Relaxed surfaces of VCu3Se4 (Fmm2)

Miller indices refer to the conventional cell with roughly a = 7.9 Å, b = 7.9 Å, c = 11.0 Å. A slab's termination, or an adsorbate's site, needn't be the most stable one. Unless it was free, the lattice is the bulk crystal's, which may come from another functional.

A (001) slab (9 Cu, 12 Se and 3 V atoms), relaxed in r2SCAN with the first 8 atoms held:
24
Lattice="5.5417 0 0 0.0339 5.5416 0 0 0 29.6496" pbc="T T F"
Cu 2.788 2.771 12.77
Se 4.224 1.326 14.134
Se 1.352 4.216 14.134
V 0 0 15.506
Cu 2.771 0 15.506
Cu 0.017 2.771 15.506
Se 1.363 1.354 16.88
Se 4.213 4.187 16.88
Se 4.08 1.471 8.515
Se 1.496 4.071 8.515
Cu 0 0 9.77
Cu 2.771 0 9.915
Cu 0.017 2.771 9.915
V 2.788 2.771 9.974
Se 1.421 1.412 11.35
Se 4.155 4.129 11.35
Cu 0 0 18.275
Se 4.107 1.444 19.582
Se 1.469 4.098 19.582
Cu 2.771 0 20.989
Cu 0.017 2.771 20.989
V 2.788 2.771 20.968
Se 1.497 1.487 22.352
Se 4.079 4.054 22.352

A (001) slab (18 Cu, 24 Se and 6 V atoms), relaxed in r2SCAN with the first 18 atoms held:
48
Lattice="5.5417 0 0 -0.0678 11.0832 0 0 0 31.0298" pbc="T T F"
Cu 2.754 2.771 12.77
Cu 2.72 8.312 12.77
Se 1.318 1.326 14.134
Se 4.19 4.216 14.134
Se 1.284 6.867 14.134
Se 4.156 9.758 14.134
V 0 0 15.506
Cu 2.771 0 15.506
Cu -0.017 2.771 15.506
V -0.034 5.542 15.506
Cu 2.737 5.542 15.506
Cu -0.051 8.312 15.506
Se 4.179 1.354 16.88
Se 1.329 4.187 16.88
Se 4.145 6.896 16.88
Se 1.295 9.729 16.88
Cu 0 0 18.26
Cu -0.034 5.542 18.26
Se 1.455 1.475 8.514
Se 4.018 9.609 8.515
Se 4.036 4.068 8.639
Se 1.438 7.016 8.639
Cu 0 0 9.771
Cu 2.77 0 9.908
Cu 5.522 2.741 9.959
V 2.749 2.771 9.993
Cu 2.737 5.542 10
Cu -0.048 8.343 9.958
V 2.725 8.313 9.993
Se 4.106 1.387 11.378
Se 1.383 4.102 11.363
Se 4.091 6.982 11.363
Se 1.367 9.696 11.379
Se 1.441 1.425 19.616
Se 4.068 4.116 19.616
Se 1.386 6.995 19.628
Se 4.054 9.63 19.627
Cu 2.831 0.025 21.001
Cu -0.016 2.771 20.994
V 2.754 2.771 21.008
Cu 2.678 5.517 21.001
Cu -0.051 8.312 21.027
V 2.72 8.312 20.963
Se 4.073 1.493 22.391
Se 1.436 4.049 22.392
Se 4.101 6.899 22.368
Se 1.34 9.726 22.368
Cu 2.718 8.31 23.493

A (012) slab (15 Cu, 20 Se and 5 V atoms), relaxed in r2SCAN with the first 16 atoms held:
40
Lattice="7.8611 0 0 -3.9306 9.5491 0 0 0 24.7161" pbc="T T F"
Cu 1.965 1.521 10.697
Cu 5.896 1.521 10.697
Se 2.009 3.909 10.698
Se 5.852 3.909 10.698
Cu 3.931 4.703 11.827
Se 3.931 7.154 11.772
V 3.931 9.472 11.82
Se 0 7.016 11.869
Se 1.921 0.713 12.944
Se 5.94 0.713 12.944
Cu -1.965 7.874 12.943
Cu 1.965 7.874 12.943
Se 0 3.957 14.018
Cu 0 1.506 14.073
Se 3.931 3.82 14.115
V 0 6.276 14.066
Se 0 3.969 7.171
Se 3.931 3.782 7.379
V 0 6.276 7.408
Se -1.901 7.112 8.325
Se 1.901 7.112 8.325
Cu 1.993 4.706 8.406
Cu 5.868 4.706 8.406
Cu 0 2.995 9.399
Se 3.931 0.774 9.536
Se 0 0.597 9.569
V 3.931 3.084 9.556
Cu 0 7.86 9.559
Cu 1.947 4.684 15.213
Cu 5.914 4.684 15.213
Se -1.904 7.109 15.185
Se 1.904 7.109 15.185
Cu 0 8.394 15.683
Se 0 0.397 16.253
V 3.931 3.215 16.379
Se 3.931 0.897 16.737
Cu 1.617 1.887 16.785
Cu 6.244 1.887 16.785
Se 2.1 4.05 17.492
Se 5.761 4.05 17.492

A (111) slab (9 Cu, 12 Se and 3 V atoms), relaxed in r2SCAN with the first 10 atoms held:
24
Lattice="5.5417 0 0 2.7539 6.1495 0 0 0 28.7563" pbc="T T F"
Se 1.363 0.621 11.582
Cu 2.771 4.906 12.227
Se 4.105 3.03 12.899
Se 6.967 5.494 14.111
V 2.788 3.658 14.701
Cu 5.559 3.657 14.701
Se 1.47 1.835 15.266
Cu 2.788 6.116 15.942
Se 4.151 4.274 16.529
Cu 2.805 2.409 17.174
Cu 5.717 1.342 7.625
Se 4.082 5.559 7.91
Se 4.158 1.94 9.179
Cu 2.754 0.051 9.714
V 5.532 0.019 9.773
Se 6.955 4.369 10.31
Cu 5.55 2.484 11.027
Se 4.11 0.518 17.884
Se 1.451 3.117 18.979
V 2.796 1.276 19.68
Cu 5.561 1.29 19.663
Cu 3.318 3.8 20.217
Se 4.231 5.838 20.665
Se 4.136 1.987 21.41
